Relaxed crystal structures

ZnScO (I4/mmm), relaxed in r2SCAN:
{"group": "I4/mmm", "cell": {"a": 2.952, "c": 20.227}, "sites": [["Zn", "4e", 0, 0, 0.0624], ["Sc", "4e", 0, 0, 0.3167], ["O", "4e", 0, 0, 0.2056]]}

ZnScO (P4/nmm), relaxed in r2SCAN:
{"group": "P4/nmm", "origin": 2, "cell": {"a": 3.674, "c": 7.039}, "sites": [["O", "2a", 0.75, 0.25, 0], ["Zn", "2b", 0.75, 0.25, 0.5], ["Sc", "2c", 0.25, 0.25, 0.1351]]}

ZnScO (R-3m), relaxed in r2SCAN:
{"group": "R-3m", "cell": {"a": 3.474, "c": 25.912}, "sites": [["Zn", "6c", 0, 0, 0.1384], ["Sc", "6c", 0, 0, 0.2813], ["O", "6c", 0, 0, 0.3668]]}

ZnScO (P-3), relaxed in r2SCAN:
{"group": "P-3", "cell": {"a": 5.453, "c": 38.63}, "sites": [["O", "6g", 0.3687, 0.3327, 0.03], ["O", "6g", 0.2985, -0.0003, 0.0903], ["O", "6g", 0.0384, 0.6724, 0.151], ["O", "6g", 0.9587, 0.3366, 0.2103], ["Sc", "2d", "1/3", "2/3", 0.0087], ["Sc", "2c", 0, 0, 0.0515], ["Sc", "2d", "2/3", "1/3", 0.0687], ["Sc", "2d", "1/3", "2/3", 0.1125], ["Sc", "2c", 0, 0, 0.1285], ["Sc", "2d", "2/3", "1/3", 0.1722], ["Sc", "2d", "1/3", "2/3", 0.1901], ["Sc", "2c", 0, 0, 0.2255], ["Sc", "2d", "2/3", "1/3", 0.2511], ["Zn", "6g", 0.18, 0.3383, 0.2874], ["Sc", "2d", "1/3", "2/3", 0.3515], ["Zn", "6g", 0.8236, 0.6529, 0.3408], ["Sc", "2c", 0, 0, 0.4007], ["Zn", "6g", 0.5032, 0.0078, 0.4103], ["Sc", "2d", "2/3", "1/3", 0.4739], ["Zn", "6g", 0.1622, 0.3238, 0.4669]]}

ZnScO (P3), relaxed in r2SCAN:
{"group": "P3", "cell": {"a": 5.289, "c": 36.433}, "sites": [["O", "3d", 0.98, 0.3285, 0.8357], ["O", "3d", 0.6994, 0.0062, 0.9013], ["O", "3d", 0.6343, 0.6696, 0.967], ["O", "3d", 0.3673, 0.3339, 0.0324], ["O", "3d", 0.301, 0.0008, 0.098], ["O", "3d", 0.036, 0.672, 0.1639], ["O", "3d", 0.9626, 0.3396, 0.2289], ["Sc", "1a", 0, 0, 0.8607], ["Sc", "1c", "2/3", "1/3", 0.8711], ["Sc", "1b", "1/3", "2/3", 0.9235], ["Sc", "1a", 0, 0, 0.9413], ["Sc", "1c", "2/3", "1/3", 0.9888], ["Sc", "1b", "1/3", "2/3", 0.0066], ["Sc", "1a", 0, 0, 0.0546], ["Sc", "1c", "2/3", "1/3", 0.0719], ["Sc", "1b", "1/3", "2/3", 0.1207], ["Sc", "1a", 0, 0, 0.1374], ["Sc", "1c", "2/3", "1/3", 0.1858], ["Sc", "1b", "1/3", "2/3", 0.2038], ["Sc", "1a", 0, 0, 0.2461], ["Sc", "1c", "2/3", "1/3", 0.2701], ["Zn", "3d", 0.174, 0.3337, 0.3153], ["Sc", "1c", "2/3", "1/3", 0.3706], ["Zn", "1a", 0, 0, 0.3725], ["Zn", "1b", "1/3", "2/3", 0.3729], ["Zn", "3d", 0.1637, 0.3266, 0.4292], ["Sc", "1c", "2/3", "1/3", 0.4682], ["Zn", "1b", "1/3", "2/3", 0.4845], ["Sc", "1a", 0, 0, 0.5013], ["Zn", "3d", 0.5037, 0.0073, 0.5403], ["Sc", "1a", 0, 0, 0.5967], ["Zn", "1b", "1/3", "2/3", 0.5959], ["Zn", "1c", "2/3", "1/3", 0.5982], ["Zn", "3d", 0.496, -0.0088, 0.6534], ["Sc", "1a", 0, 0, 0.6927], ["Zn", "1c", "2/3", "1/3", 0.7082], ["Sc", "1b", "1/3", "2/3", 0.726], ["Zn", "3d", 0.8235, 0.6712, 0.7653], ["Sc", "1b", "1/3", "2/3", 0.8162]]}

ScZn3 (R-3m), no spin, relaxed in r2SCAN:
{"group": "R-3m", "cell": {"a": 5.188, "c": 24.81}, "sites": [["Sc", "3a", 0, 0, 0], ["Sc", "6c", 0, 0, 0.1421], ["Zn", "3b", 0, 0, 0.5], ["Zn", "6c", 0, 0, 0.3346], ["Zn", "18h", 0.5032, 0.4968, 0.0839]]}

Zn17Sc22O24 (P-3), no spin, relaxed in r2SCAN:
{"group": "P-3", "cell": {"a": 5.292, "c": 35.381}, "sites": [["O", "6g", 0.3669, 0.333, 0.0337], ["O", "6g", 0.3002, -0.0003, 0.1012], ["O", "6g", 0.0356, 0.6706, 0.169], ["O", "6g", 0.962, 0.3374, 0.2359], ["Sc", "2d", "1/3", "2/3", 0.009], ["Sc", "2c", 0, 0, 0.0585], ["Sc", "2d", "2/3", "1/3", 0.0764], ["Sc", "2d", "1/3", "2/3", 0.1264], ["Sc", "2c", 0, 0, 0.1436], ["Sc", "2d", "2/3", "1/3", 0.1933], ["Sc", "2d", "1/3", "2/3", 0.2121], ["Sc", "2c", 0, 0, 0.2551], ["Sc", "2d", "2/3", "1/3", 0.2805], ["Zn", "6g", 0.1736, 0.3316, 0.3254], ["Sc", "2d", "2/3", "1/3", 0.3829], ["Zn", "2c", 0, 0, 0.3853], ["Zn", "2d", "1/3", "2/3", 0.3835], ["Zn", "6g", 0.1707, 0.3398, 0.4428], ["Sc", "2d", "2/3", "1/3", 0.4832], ["Zn", "1b", 0, 0, 0.5]]}

ZnScO (P-3), relaxed in r2SCAN:
{"group": "P-3", "cell": {"a": 5.298, "c": 41.26}, "sites": [["O", "6g", 0.3669, 0.333, 0.0289], ["O", "6g", 0.3002, -0.0003, 0.0867], ["O", "6g", 0.0358, 0.6707, 0.1448], ["O", "6g", 0.9616, 0.337, 0.2021], ["Sc", "2d", "1/3", "2/3", 0.0077], ["Sc", "2c", 0, 0, 0.0501], ["Sc", "2d", "2/3", "1/3", 0.0654], ["Sc", "2d", "1/3", "2/3", 0.1083], ["Sc", "2c", 0, 0, 0.123], ["Sc", "2d", "2/3", "1/3", 0.1655], ["Sc", "2d", "1/3", "2/3", 0.1817], ["Sc", "2c", 0, 0, 0.2186], ["Sc", "2d", "2/3", "1/3", 0.2401], ["Zn", "6g", 0.1749, 0.3326, 0.2787], ["Sc", "2d", "2/3", "1/3", 0.3284], ["Zn", "2c", 0, 0, 0.33], ["Zn", "2d", "1/3", "2/3", 0.3286], ["Zn", "6g", 0.1714, 0.3414, 0.3792], ["Sc", "2d", "2/3", "1/3", 0.4139], ["Zn", "2c", 0, 0, 0.4276], ["Sc", "2d", "1/3", "2/3", 0.445], ["Zn", "6g", 0.8271, 0.6542, 0.4759]]}

ZnScO (R-3), relaxed in r2SCAN:
{"group": "R-3", "cell": {"a": 5.294, "c": 124.641}, "sites": [["O", "18f", 0.3668, 0.3331, 0.0096], ["O", "18f", 0.3002, -0.0001, 0.0287], ["O", "18f", 0.0357, 0.67, 0.0479], ["O", "18f", 0.9615, 0.3344, 0.0669], ["Sc", "6c", 0, 0, 0.3359], ["Sc", "6c", 0, 0, 0.0166], ["Sc", "6c", 0, 0, 0.6883], ["Sc", "6c", 0, 0, 0.3692], ["Sc", "6c", 0, 0, 0.0408], ["Sc", "6c", 0, 0, 0.7214], ["Sc", "6c", 0, 0, 0.3935], ["Sc", "6c", 0, 0, 0.0727], ["Sc", "6c", 0, 0, 0.746], ["Zn", "18f", 0.1671, 0.3276, 0.093], ["Sc", "6c", 0, 0, 0.7716], ["Zn", "6c", 0, 0, 0.4429], ["Sc", "6c", 0, 0, 0.1153], ["Zn", "18f", 0.5039, 0.007, 0.126], ["Sc", "6c", 0, 0, 0.1436], ["Zn", "6c", 0, 0, 0.4756], ["Zn", "6c", 0, 0, 0.8093], ["Zn", "18f", 0.5011, 0.0034, 0.1586]]}

ZnScO (P3), relaxed in r2SCAN:
{"group": "P3", "cell": {"a": 5.34, "c": 40.579}, "sites": [["O", "3d", 0.3674, 0.3329, 0.029], ["O", "3d", 0.2996, -0.0004, 0.0874], ["O", "3d", 0.0366, 0.6712, 0.1461], ["O", "3d", 0.9604, 0.3368, 0.2038], ["O", "3d", 0.6326, 0.6669, 0.9707], ["O", "3d", 0.7002, -0.0002, 0.9123], ["O", "3d", 0.9634, 0.3297, 0.8537], ["O", "3d", 0.0396, 0.6667, 0.796], ["Sc", "1b", "1/3", "2/3", 0.008], ["Sc", "1a", 0, 0, 0.0504], ["Sc", "1c", "2/3", "1/3", 0.0663], ["Sc", "1b", "1/3", "2/3", 0.1093], ["Sc", "1a", 0, 0, 0.1243], ["Sc", "1c", "2/3", "1/3", 0.1671], ["Sc", "1b", "1/3", "2/3", 0.1837], ["Sc", "1a", 0, 0, 0.2198], ["Sc", "1c", "2/3", "1/3", 0.2432], ["Sc", "1c", "2/3", "1/3", 0.9921], ["Sc", "1a", 0, 0, 0.9496], ["Sc", "1b", "1/3", "2/3", 0.9338], ["Sc", "1c", "2/3", "1/3", 0.8909], ["Sc", "1a", 0, 0, 0.8756], ["Sc", "1b", "1/3", "2/3", 0.8335], ["Sc", "1c", "2/3", "1/3", 0.8163], ["Sc", "1a", 0, 0, 0.7783], ["Sc", "1b", "1/3", "2/3", 0.7588], ["Zn", "3d", 0.1774, 0.3411, 0.2798], ["Zn", "3d", 0.8223, 0.6522, 0.3296], ["Sc", "1b", "1/3", "2/3", 0.3598], ["Zn", "1a", 0, 0, 0.3778], ["Sc", "1c", "2/3", "1/3", 0.3945], ["Zn", "3d", 0.1747, 0.3497, 0.4252], ["Zn", "3d", 0.8252, 0.6502, 0.4736], ["Sc", "1b", "1/3", "2/3", 0.5042], ["Zn", "1a", 0, 0, 0.5208], ["Sc", "1c", "2/3", "1/3", 0.5395], ["Zn", "3d", 0.168, 0.3356, 0.5687], ["Zn", "3d", 0.4993, -0.0008, 0.6178], ["Sc", "1a", 0, 0, 0.6444], ["Zn", "1c", "2/3", "1/3", 0.6668], ["Sc", "1b", "1/3", "2/3", 0.68], ["Zn", "3d", 0.8322, 0.6742, 0.7162]]}

MgZn12Sc11O12 (P-1), no spin, relaxed in r2SCAN:
{"group": "P-1", "cell": {"a": 5.291, "b": 5.277, "c": 41.733, "alpha": 88.32, "beta": 93.64, "gamma": 120.09}, "sites": [["O", "2i", 0.3817, 0.3337, 0.0287], ["O", "2i", 0.6817, 0.0342, 0.0287], ["O", "2i", 0.9812, 0.6341, 0.0287], ["O", "2i", 0.3439, 0.0016, 0.0861], ["O", "2i", 0.0442, 0.3026, 0.0861], ["O", "2i", 0.7431, 0.7015, 0.0861], ["O", "2i", 0.1091, 0.6736, 0.1438], ["O", "2i", 0.4031, 0.368, 0.1438], ["O", "2i", 0.7089, 0.968, 0.1438], ["O", "2i", 0.0646, 0.3422, 0.2008], ["O", "2i", 0.7645, 0.629, 0.2008], ["O", "2i", 0.4779, 0.0423, 0.2008], ["Sc", "2i", 0.3369, 0.6665, 0.0076], ["Sc", "2i", 0.0255, 0.0014, 0.0498], ["Sc", "2i", 0.6998, 0.3344, 0.065], ["Sc", "2i", 0.3886, 0.6694, 0.1076], ["Sc", "2i", 0.0621, 0.0024, 0.1221], ["Sc", "2i", 0.7507, 0.3372, 0.1646], ["Sc", "2i", 0.4255, 0.6703, 0.1804], ["Sc", "2i", 0.1115, 0.0048, 0.2174], ["Sc", "2i", 0.7886, 0.3382, 0.2387], ["Sc", "2i", 0.8349, 0.341, 0.3287], ["Sc", "2i", 0.8748, 0.3379, 0.4113], ["Mg", "2i", 0.5544, 0.6693, 0.4396], ["Zn", "2i", 0.3162, 0.3394, 0.2766], ["Zn", "2i", 0.8082, 0.8487, 0.2768], ["Zn", "2i", 0.3005, 0.8319, 0.2767], ["Zn", "2i", 0.1677, 0.0085, 0.3269], ["Zn", "2i", 0.4994, 0.6726, 0.3261], ["Zn", "2i", 0.3615, 0.3456, 0.3762], ["Zn", "2i", 0.854, 0.8382, 0.3762], ["Zn", "2i", 0.3601, 0.8376, 0.3762], ["Zn", "2i", 0.2172, 0.0092, 0.4253], ["Zn", "2i", 0.0676, 0.6616, 0.4736], ["Zn", "2i", 0.5773, 0.1674, 0.4743], ["Zn", "2i", 0.0643, 0.1673, 0.4743]]}

ZnScO (P4/mmm), relaxed in r2SCAN:
{"group": "P4/mmm", "cell": {"a": 3.683, "c": 14.259}, "sites": [["Sc", "1a", 0, 0, 0], ["O", "4i", 0, 0.5, 0.09], ["Sc", "2h", 0.5, 0.5, 0.1443], ["Zn", "4i", 0, 0.5, 0.3417], ["Sc", "1b", 0, 0, 0.5]]}

ZnScO (P3), relaxed in r2SCAN:
{"group": "P3", "cell": {"a": 5.295, "c": 41.337}, "sites": [["O", "3d", 0.3669, 0.333, 0.0289], ["O", "3d", 0.3001, -0.0003, 0.0866], ["O", "3d", 0.0357, 0.6706, 0.1446], ["O", "3d", 0.962, 0.3375, 0.2019], ["O", "3d", 0.6331, 0.667, 0.9712], ["O", "3d", 0.6999, 0.0004, 0.9135], ["O", "3d", 0.9643, 0.3292, 0.8555], ["O", "3d", 0.0383, 0.6618, 0.7982], ["Sc", "1b", "1/3", "2/3", 0.0077], ["Sc", "1a", 0, 0, 0.0501], ["Sc", "1c", "2/3", "1/3", 0.0654], ["Sc", "1b", "1/3", "2/3", 0.1082], ["Sc", "1a", 0, 0, 0.1229], ["Sc", "1c", "2/3", "1/3", 0.1654], ["Sc", "1b", "1/3", "2/3", 0.1815], ["Sc", "1a", 0, 0, 0.2184], ["Sc", "1c", "2/3", "1/3", 0.2399], ["Sc", "1c", "2/3", "1/3", 0.9923], ["Sc", "1a", 0, 0, 0.95], ["Sc", "1b", "1/3", "2/3", 0.9347], ["Sc", "1c", "2/3", "1/3", 0.8919], ["Sc", "1a", 0, 0, 0.8772], ["Sc", "1b", "1/3", "2/3", 0.8345], ["Sc", "1c", "2/3", "1/3", 0.8187], ["Sc", "1a", 0, 0, 0.7822], ["Sc", "1b", "1/3", "2/3", 0.7595], ["Zn", "3d", 0.174, 0.3324, 0.2784], ["Sc", "1c", "2/3", "1/3", 0.3277], ["Zn", "1a", 0, 0, 0.3296], ["Zn", "1b", "1/3", "2/3", 0.3281], ["Zn", "3d", 0.1706, 0.3405, 0.3786], ["Sc", "1c", "2/3", "1/3", 0.4129], ["Zn", "1a", 0, 0, 0.4274], ["Sc", "1b", "1/3", "2/3", 0.4419], ["Zn", "3d", 0.8304, 0.6607, 0.4764], ["Sc", "1b", "1/3", "2/3", 0.5259], ["Zn", "1a", 0, 0, 0.5264], ["Zn", "1c", "2/3", "1/3", 0.5264], ["Zn", "3d", 0.8296, 0.6599, 0.5762], ["Sc", "1b", "1/3", "2/3", 0.6112], ["Zn", "1a", 0, 0, 0.6243], ["Sc", "1c", "2/3", "1/3", 0.6416], ["Zn", "3d", 0.1753, 0.3434, 0.6731], ["Zn", "3d", 0.8243, 0.661, 0.7229]]}

ZnScO (P21/c), relaxed in r2SCAN:
{"group": "P2_1/c", "cell": {"a": 33.523, "b": 5.396, "c": 5.561, "beta": 92.11}, "sites": [["Zn", "4e", 0.001, 0.2498, 0.0002], ["Zn", "4e", 0.0471, 0.5058, 0.2603], ["Zn", "4e", 0.1174, 0.5088, 0.2748], ["Zn", "4e", 0.1624, 0.2495, 0.5339], ["Zn", "4e", 0.1659, 0.7498, 0.0355], ["Zn", "4e", 0.2154, 0.0282, 0.2967], ["Sc", "4e", 0.0812, 0.0049, 0.2679], ["Sc", "4e", 0.2352, 0.5289, 0.3071], ["Sc", "4e", 0.3021, 0.5043, 0.7583], ["Sc", "4e", 0.3511, 0.0015, 0.8206], ["Sc", "4e", 0.4176, 0.5002, 0.7329], ["Sc", "4e", 0.4667, 0.0012, 0.7947], ["O", "4e", 0.2923, 0.6403, 0.3933], ["O", "4e", 0.3262, 0.2029, 0.5401], ["O", "4e", 0.361, 0.6499, 0.6837], ["O", "4e", 0.4076, 0.1504, 0.8719], ["O", "4e", 0.4421, 0.7037, 0.0141], ["O", "4e", 0.4768, 0.1482, 0.1573]]}
